Relaxed point defects in AgMg2GaTe4 (I-42m)

Each is one defect in a periodic cell, named by the atoms that it adds and removes. Nearby atoms may have rearranged, and its site needn't be the most stable one. Unless it was free, the lattice is the bulk crystal's, which may come from another functional.

Li in place of one Ga atom (Ag6Ga5LiMg12Te24), loosely relaxed in r2SCAN+rVV10:
48
Lattice="3.2016 -9.6048 -6.1992 3.2016 9.6048 -6.1992 9.6048 -3.2016 6.1992" pbc="T T T"
Mg 6.507 -3.149 -9.334
Te 7.456 1.063 -7.971
Te 5.434 -0.966 -7.899
Te 11.199 -1.558 -7.843
Te 4.862 4.811 -7.783
Te 7.913 -4.762 -7.588
Ga 6.371 -6.366 -6.215
Ag 9.732 -3.197 -6.143
Ag 3.223 3.336 -6.082
Li 6.486 0.093 -5.555
Te 14.244 -1.513 -4.895
Te 4.884 7.848 -4.901
Te 7.899 -7.907 -4.723
Te 11.366 -4.861 -4.651
Te 11.244 1.405 -4.692
Te 7.823 4.814 -4.704
Te 4.922 -4.867 -4.612
Te 8.112 -1.631 -4.582
Te 4.76 1.675 -4.535
Mg 6.339 -9.681 -3.289
Mg 3.096 -6.451 -3.261
Mg 9.594 -6.365 -3.168
Mg 6.533 -3.162 -3.064
Mg 12.851 -3.095 -3.129
Mg 9.618 -0.116 -2.972
Mg 3.221 0.105 -3.011
Mg 6.287 3.215 -2.97
Te 11.073 -8.095 -1.598
Te 11.098 4.683 -1.585
Te 8.132 -4.763 -1.464
Te 4.769 -1.683 -1.533
Te 8.092 1.689 -1.482
Te 11.268 -1.658 -1.377
Te 1.6 1.699 -1.432
Ga 9.493 -9.619 -0.16
Ga 3.24 -3.271 -0.145
Ag 12.728 6.335 -0.07
Ga 9.671 -3.204 -0.002
Ag 6.407 0.012 -0.013
Ga 9.62 3.204 0.011
Ag 12.436 -6.789 0.379
Ag 6.68 -6.149 0.387
Te 8.092 -1.698 1.471
Te 11.169 -4.689 1.569
Te 11.127 1.756 1.586
Mg 9.593 -6.451 3.031
Mg 6.374 -3.243 3.008
Mg 9.615 -0.025 3.069

Li in place of one Ga atom (Ag6Ga5LiMg12Te24, charge +1, atomic moments summing to 0.7 μB), loosely relaxed in r2SCAN+rVV10:
48
Lattice="3.2016 -9.6048 -6.1992 3.2016 9.6048 -6.1992 9.6048 -3.2016 6.1992" pbc="T T T"
Mg 6.276 3.16 -9.448
Mg 6.499 -3.125 -9.328
Te 7.455 1.067 -7.981
Te 11.197 -1.575 -7.83
Te 5.428 -0.969 -7.848
Te 4.842 4.818 -7.768
Te 7.884 -4.741 -7.559
Ga 6.36 -6.382 -6.198
Ag 9.714 -3.192 -6.125
Ag 3.233 3.326 -6.066
Li 6.546 0.201 -5.58
Te 14.25 -1.515 -4.898
Te 4.883 7.859 -4.891
Te 7.899 -7.913 -4.721
Te 11.25 1.397 -4.705
Te 7.828 4.799 -4.709
Te 4.906 -4.881 -4.604
Te 11.373 -4.862 -4.648
Te 8.084 -1.647 -4.532
Te 4.709 1.703 -4.429
Mg 6.353 -9.686 -3.277
Mg 9.597 -6.38 -3.174
Mg 12.874 -3.102 -3.125
Mg 6.495 -3.215 -3.028
Mg 9.653 -0.109 -2.966
Mg 3.184 0.028 -2.963
Mg 6.319 3.265 -2.923
Te 11.084 -8.097 -1.603
Te 11.115 4.705 -1.594
Te 8.161 -4.771 -1.458
Te 4.782 -1.693 -1.493
Te 8.094 1.676 -1.485
Te 11.291 -1.662 -1.369
Te 1.594 1.708 -1.44
Ga 9.506 -9.626 -0.172
Ga 3.228 -3.276 -0.125
Ag 12.744 6.351 -0.067
Ga 9.681 -3.201 0.001
Ag 6.414 0.022 0.013
Ga 9.628 3.22 -0.037
Ag 12.447 -6.797 0.37
Ag 6.696 -6.147 0.377
Te 8.095 -1.702 1.465
Te 11.175 -4.706 1.554
Te 11.127 1.769 1.573
Mg 9.584 -6.449 3.016
Mg 6.373 -3.243 2.994
Mg 9.612 -0.027 3.053

Li in place of one Ga atom (Ag16Ga15LiMg32Te64, charge -2), relaxed in r2SCAN+rVV10:
128
Lattice="0 -12.8064 -12.3984 -12.8064 0 -12.3984 12.8064 0 -12.3984" pbc="T T T"
Ag 0.005 -12.793 -37.15
Te 1.558 -11.25 -32.518
Ga -6.356 -12.793 -30.998
Li 0.01 -12.8 -31.002
Ga 6.374 -12.8 -31
Ag 3.176 -9.63 -31.015
Ga 0.012 -6.428 -30.997
Ag -3.141 -9.625 -30.934
Te -1.525 -11.267 -29.462
Te 4.865 -11.289 -29.48
Te 1.523 -7.94 -29.478
Mg -3.16 -12.712 -27.911
Mg -6.375 -9.595 -27.909
Mg -0.081 -9.631 -27.91
Mg 6.399 -9.616 -27.904
Mg -3.195 -6.417 -27.907
Mg 3.196 -6.409 -27.901
Te -4.748 -11.122 -26.268
Te 1.692 -11.125 -26.327
Te 8.09 -11.123 -26.299
Te 4.737 -8.074 -26.294
Te -1.673 -8.046 -26.266
Te 1.685 -4.718 -26.299
Ag 0.014 -12.797 -24.824
Ag 6.409 -12.778 -24.782
Ga -3.211 -9.585 -24.799
Ga 3.192 -9.62 -24.817
Ga 9.631 -9.618 -24.779
Ag -6.399 -6.399 -24.789
Ag 0.027 -6.397 -24.782
Ga 3.185 -3.173 -24.778
Te -8.048 -11.117 -23.334
Te -1.67 -11.126 -23.31
Te 4.731 -11.118 -23.29
Te 11.134 -11.122 -23.267
Te -4.732 -8.068 -23.28
Te 1.689 -8.08 -23.295
Te 8.088 -8.075 -23.298
Te -1.677 -4.746 -23.328
Te 4.728 -4.718 -23.298
Te 1.68 -1.668 -23.269
Mg -3.202 -12.792 -21.705
Mg -9.632 -12.703 -21.68
Mg -12.704 -9.633 -21.677
Mg -6.414 -9.599 -21.689
Mg -0.004 -9.594 -21.702
Mg 6.427 -9.616 -21.682
Mg -9.598 -6.42 -21.687
Mg -3.197 -6.385 -21.694
Mg 3.191 -6.386 -21.686
Mg -6.386 -3.197 -21.693
Mg -0.09 -3.161 -21.676
Mg -3.164 -0.089 -21.676
Te -4.874 -11.273 -20.094
Te 1.534 -11.274 -20.104
Te 7.967 -11.279 -20.107
Te -7.931 -7.935 -20.072
Te -1.523 -7.92 -20.095
Te 4.885 -7.922 -20.108
Te 11.304 -7.941 -20.113
Te -4.876 -4.876 -20.084
Te 7.935 -4.873 -20.108
Te 1.521 -4.849 -20.114
Te -1.544 -1.543 -20.118
Te 4.861 -1.507 -20.115
Ag -3.19 -3.166 -18.654
Ga 0.005 -12.8 -18.602
Ag -3.204 -9.592 -18.586
Ag 3.209 -9.588 -18.587
Ga -6.403 -6.402 -18.606
Ga -0.001 -6.357 -18.603
Ga 6.41 -6.396 -18.59
Ag -9.589 -3.195 -18.584
Ag 9.606 -3.201 -18.588
Ag 3.167 -3.152 -18.548
Te -1.522 -11.276 -17.097
Te 4.892 -11.269 -17.107
Te -4.876 -7.921 -17.089
Te 1.527 -7.911 -17.108
Te 7.945 -7.929 -17.126
Te -7.92 -4.874 -17.089
Te 4.873 -4.862 -17.131
Te 11.288 -4.877 -17.105
Te -1.519 -4.845 -17.095
Te -4.852 -1.508 -17.085
Te 1.542 -1.532 -17.063
Te 7.926 -1.523 -17.107
Mg 3.218 -12.788 -15.498
Mg 0.015 -9.591 -15.499
Mg -3.18 -6.382 -15.511
Mg 3.211 -6.379 -15.514
Mg -6.382 -3.18 -15.508
Mg 0.093 -3.17 -15.519
Mg 6.394 -3.206 -15.512
Mg 12.802 -3.202 -15.494
Mg 3.185 -0.095 -15.512
Mg 9.603 -0.007 -15.496
Te 1.683 -11.123 -13.896
Te -1.675 -8.076 -13.906
Te 4.744 -8.062 -13.928
Te 1.685 -4.753 -13.871
Te -4.721 -4.723 -13.897
Te 8.076 -4.735 -13.922
Te -8.077 -1.675 -13.904
Te -1.668 -1.673 -13.924
Te 4.768 -1.684 -13.865
Te 11.137 -1.669 -13.889
Ga 3.223 -9.581 -12.407
Ag -6.398 -6.395 -12.384
Ag -0.018 -6.399 -12.388
Ga -3.176 -3.177 -12.42
Ga 3.222 -3.217 -12.401
Ga 9.594 -3.212 -12.404
Ag -6.399 -0.016 -12.389
Te 1.686 -8.048 -10.934
Te -1.676 -4.718 -10.895
Te 4.74 -4.736 -10.879
Te -4.718 -1.678 -10.897
Te 1.685 -1.674 -10.911
Te 8.059 -1.678 -10.93
Mg -3.18 -6.411 -9.287
Mg -6.411 -3.181 -9.288
Mg 0.018 -3.204 -9.304
Mg 3.216 -0.007 -9.302
Te 1.54 -4.874 -7.694
Te -1.521 -1.523 -7.708
Te 4.895 -1.519 -7.692
Te 1.531 -1.519 -4.696

Li in place of one Ga atom (Ag16Ga15LiMg32Te64, charge -1, atomic moments summing to 0.6 μB), relaxed in r2SCAN+rVV10:
128
Lattice="0 -12.8064 -12.3984 -12.8064 0 -12.3984 12.8064 0 -12.3984" pbc="T T T"
Ag 0.006 -12.789 -37.158
Te 1.552 -11.261 -32.569
Ga -6.373 -12.799 -31.002
Ga 6.38 -12.799 -31.001
Ag 3.17 -9.634 -31.001
Ga 0.007 -6.427 -30.998
Li 0.001 -12.804 -30.933
Ag -3.169 -9.632 -30.92
Te -1.534 -11.261 -29.463
Te 4.852 -11.289 -29.485
Te 1.518 -7.954 -29.482
Mg -3.168 -12.705 -27.892
Mg -6.383 -9.597 -27.902
Mg -0.077 -9.639 -27.891
Mg 6.388 -9.605 -27.9
Mg -3.19 -6.417 -27.904
Mg 3.203 -6.42 -27.897
Te -4.755 -11.117 -26.259
Te 1.689 -11.121 -26.312
Te 8.082 -11.119 -26.311
Te 4.742 -8.067 -26.28
Te -1.669 -8.046 -26.261
Te 1.686 -4.725 -26.31
Ag 0.007 -12.794 -24.811
Ag 6.397 -12.759 -24.776
Ga -3.212 -9.579 -24.795
Ga 3.198 -9.608 -24.801
Ag -6.399 -6.393 -24.788
Ag 0.037 -6.399 -24.769
Ag 6.412 -6.391 -24.754
Te -8.049 -11.113 -23.334
Te -1.675 -11.12 -23.306
Te 4.728 -11.111 -23.277
Te 11.126 -11.122 -23.291
Te -4.736 -8.058 -23.279
Te 1.691 -8.076 -23.283
Te 8.089 -8.078 -23.292
Te -1.679 -4.742 -23.332
Te 4.726 -4.714 -23.296
Te 1.683 -1.671 -23.296
Mg -9.595 -12.756 -21.713
Mg -3.198 -12.788 -21.697
Mg -12.759 -9.607 -21.707
Mg -6.403 -9.607 -21.696
Mg -0.005 -9.599 -21.698
Mg 6.42 -9.601 -21.675
Mg -3.186 -6.389 -21.696
Mg 3.202 -6.386 -21.682
Mg 9.618 -6.412 -21.677
Mg -0.042 -3.191 -21.71
Mg 6.4 -3.195 -21.681
Mg -3.203 -0.047 -21.71
Te -1.534 -1.53 -20.171
Te -4.875 -11.27 -20.088
Te 1.535 -11.269 -20.097
Te 7.956 -11.277 -20.104
Te -7.933 -7.932 -20.085
Te -1.522 -7.918 -20.091
Te 4.885 -7.917 -20.096
Te 11.289 -7.948 -20.101
Te -4.862 -4.859 -20.088
Te 7.933 -4.876 -20.098
Te 1.529 -4.848 -20.108
Te 4.865 -1.52 -20.107
Ga 0.003 -12.799 -18.608
Ag -3.197 -9.592 -18.578
Ag 3.21 -9.586 -18.574
Ga -6.398 -6.394 -18.587
Ga 0.004 -6.365 -18.604
Ga 6.406 -6.393 -18.579
Ag -9.598 -3.192 -18.571
Ag -3.167 -3.152 -18.605
Ag 9.603 -3.201 -18.579
Ag 3.171 -3.157 -18.533
Te -1.522 -11.274 -17.099
Te 4.89 -11.274 -17.107
Te -4.872 -7.92 -17.088
Te 1.527 -7.908 -17.105
Te 7.937 -7.926 -17.11
Te -7.924 -4.871 -17.086
Te 4.874 -4.859 -17.113
Te 11.287 -4.879 -17.107
Te -1.508 -4.835 -17.092
Te -4.843 -1.5 -17.086
Te 1.545 -1.532 -17.064
Te 7.926 -1.517 -17.106
Mg 3.213 -12.792 -15.503
Mg 0.012 -9.593 -15.505
Mg -3.187 -6.373 -15.503
Mg 3.201 -6.372 -15.505
Mg -6.375 -3.19 -15.5
Mg 0.083 -3.153 -15.495
Mg 6.391 -3.191 -15.505
Mg 3.173 -0.082 -15.493
Te 1.681 -11.123 -13.903
Te -1.672 -8.066 -13.91
Te 4.74 -8.057 -13.923
Te -4.723 -4.724 -13.885
Te 1.678 -4.743 -13.863
Te 8.075 -4.732 -13.925
Te -8.068 -1.672 -13.912
Te -1.676 -1.665 -13.913
Te 4.761 -1.673 -13.861
Te 11.138 -1.667 -13.895
Ga -3.19 -9.602 -12.403
Ga 3.219 -9.583 -12.418
Ag -0.025 -6.388 -12.369
Ga -9.607 -3.185 -12.404
Ga -3.183 -3.179 -12.405
Ga 3.219 -3.208 -12.396
Ga 9.594 -3.207 -12.417
Ag -6.393 -0.028 -12.37
Te 1.685 -8.052 -10.931
Te -1.683 -4.717 -10.883
Te 4.74 -4.734 -10.88
Te -4.719 -1.681 -10.882
Te 1.68 -1.67 -10.906
Te 8.053 -1.676 -10.939
Mg 3.195 -6.405 -9.296
Mg 0.016 -3.199 -9.298
Mg 6.411 -3.187 -9.3
Mg 3.205 -0.004 -9.297
Te 1.535 -4.875 -7.687
Te -1.525 -1.524 -7.704
Te 4.883 -1.523 -7.691
Te 1.526 -1.516 -4.697
Mg -0.005 -3.2 -3.102
Mg -3.199 -0.004 -3.103
